Relaxed crystal structures

KCo4(PO4)3 (Pnnm), relaxed in r2SCAN+U:
{"group": "Pnnm", "cell": {"a": 9.639, "b": 16.55, "c": 6.16}, "sites": [["K", "4g", 0.2002, 0.0361, 0], ["Co", "4g", 0.0395, 0.5902, 0], ["Co", "4g", 0.4809, 0.6406, 0], ["Co", "8h", 0.2509, 0.7974, 0.249], ["P", "4g", 0.0429, 0.2199, 0], ["P", "4g", 0.2924, 0.4626, 0], ["P", "4g", 0.456, 0.1665, 0], ["O", "4g", 0.106, 0.3078, 0], ["O", "4g", 0.1164, 0.7748, 0], ["O", "4g", 0.1339, 0.4776, 0], ["O", "4g", 0.3604, 0.5448, 0], ["O", "4g", 0.3837, 0.8238, 0], ["O", "4g", 0.3882, 0.2542, 0], ["O", "8h", 0.0923, 0.6223, 0.2978], ["O", "8h", 0.1004, 0.1813, 0.2071], ["O", "8h", 0.1631, 0.9114, 0.3002]]}

NiCoO2 (R-3m), relaxed in r2SCAN+U:
{"group": "R-3m", "cell": {"a": 2.991, "c": 14.566}, "sites": [["Ni", "3a", 0, 0, 0], ["Co", "3b", 0, 0, 0.5], ["O", "6c", 0, 0, 0.2513]]}

Li2NiCoO4 (P2/m), relaxed in r2SCAN+U:
{"group": "P2/m", "cell": {"a": 4.985, "b": 2.797, "c": 5.01, "beta": 110.74}, "sites": [["Co", "1a", 0, 0, 0], ["Ni", "1e", 0.5, 0.5, 0], ["Li", "1f", 0, 0.5, 0.5], ["Li", "1g", 0.5, 0, 0.5], ["O", "2m", 0.2565, 0, 0.7917], ["O", "2n", 0.7716, 0.5, 0.7655]]}

Li2NiCoO4 (P2/c), relaxed in r2SCAN+U:
{"group": "P2/c", "cell": {"a": 4.955, "b": 2.84, "c": 9.789, "beta": 108.81}, "sites": [["Co", "2e", 0, 0.0287, 0.25], ["Ni", "2c", 0, 0.5, 0], ["Li", "2f", 0.5, 0.5244, 0.25], ["Li", "2d", 0.5, 0, 0], ["O", "4g", 0.7743, 0.0466, 0.3758], ["O", "4g", 0.782, 0.469, 0.6325]]}

Li2CuCoO4 (P2/m), relaxed in r2SCAN+U:
{"group": "P2/m", "cell": {"a": 4.94, "b": 2.843, "c": 4.98, "beta": 109.31}, "sites": [["Co", "1a", 0, 0, 0], ["Cu", "1e", 0.5, 0.5, 0], ["Li", "1f", 0, 0.5, 0.5], ["Li", "1g", 0.5, 0, 0.5], ["O", "2m", 0.2486, 0, 0.7739], ["O", "2n", 0.7676, 0.5, 0.7789]]}

CaCu3Co4O12 (Im-3), relaxed in r2SCAN+U:
{"group": "Im-3", "cell": {"a": 7.089}, "sites": [["Ca", "2a", 0, 0, 0], ["Cu", "6b", 0, 0.5, 0.5], ["Co", "8c", 0.25, 0.25, 0.25], ["O", "24g", 0, 0.1751, 0.3095]]}

Li2CuCoO4 (P2/m), no spin, relaxed in r2SCAN+U:
{"group": "P2/m", "cell": {"a": 5.217, "b": 2.772, "c": 5.141, "beta": 114.67}, "sites": [["Co", "1a", 0, 0, 0], ["Cu", "1e", 0.5, 0.5, 0], ["Li", "1f", 0, 0.5, 0.5], ["Li", "1g", 0.5, 0, 0.5], ["O", "2m", 0.249, 0, 0.8137], ["O", "2n", 0.7859, 0.5, 0.7454]]}

LiCuO2 (C2/m), no spin, relaxed in r2SCAN+U:
{"group": "C2/m", "cell": {"a": 5.722, "b": 2.693, "c": 5.698, "beta": 122.11}, "sites": [["Cu", "2a", 0, 0, 0], ["Li", "2d", 0, 0.5, 0.5], ["O", "4i", 0.3256, 0, 0.7493]]}

Li5Cu3Co2O10 (C2/m), relaxed in r2SCAN+U:
{"group": "C2/m", "cell": {"a": 24.762, "b": 2.851, "c": 4.989, "beta": 109.34}, "sites": [["Cu", "2a", 0, 0, 0], ["Cu", "4i", 0.1997, 0, 0.0008], ["Co", "4i", 0.5996, 0, -0.0002], ["Li", "2d", 0, 0.5, 0.5], ["Li", "4i", 0.0996, 0, 0.5], ["Li", "4i", 0.699, 0, 0.4986], ["O", "4i", 0.0533, 0, 0.779], ["O", "4i", 0.6494, 0, 0.7757], ["O", "4i", 0.2509, 0, 0.7677], ["O", "4i", 0.8542, 0, 0.78], ["O", "4i", 0.4499, 0, 0.7743]]}

CoTiO3 (R-3), relaxed in r2SCAN+U:
{"group": "R-3", "cell": {"a": 5.08, "c": 13.899}, "sites": [["Co", "6c", 0, 0, 0.3568], ["Ti", "6c", 0, 0, 0.1454], ["O", "18f", 0.3151, 0.0203, 0.2459]]}

Li5Cu3Co2O10 (R-3m), relaxed in r2SCAN+U:
{"group": "R-3m", "cell": {"a": 2.852, "c": 70.717}, "sites": [["Cu", "3a", 0, 0, 0], ["Cu", "6c", 0, 0, 0.4008], ["Co", "6c", 0, 0, 0.8006], ["Li", "3b", 0, 0, 0.5], ["Li", "6c", 0, 0, 0.7004], ["Li", "6c", 0, 0, 0.1012], ["O", "6c", 0, 0, 0.3489], ["O", "6c", 0, 0, 0.052], ["O", "6c", 0, 0, 0.7497], ["O", "6c", 0, 0, 0.453], ["O", "6c", 0, 0, 0.1482]]}

Li5Cu3Co2O10 (C2/m), relaxed in r2SCAN+U:
{"group": "C2/m", "cell": {"a": 27.451, "b": 2.741, "c": 5.316, "beta": 118.31}, "sites": [["Cu", "2a", 0, 0, 0], ["Cu", "4i", 0.6082, 0, 0.9671], ["Co", "4i", 0.2018, 0, 0.9568], ["Li", "2d", 0, 0.5, 0.5], ["Li", "4i", 0.0993, 0, 0.4977], ["Li", "4i", 0.703, 0, 0.5035], ["O", "4i", 0.5392, 0, 0.2445], ["O", "4i", 0.0614, 0, 0.7669], ["O", "4i", 0.158, 0, 0.1544], ["O", "4i", 0.6581, 0, 0.7021], ["O", "4i", 0.7489, 0, 0.2052]]}
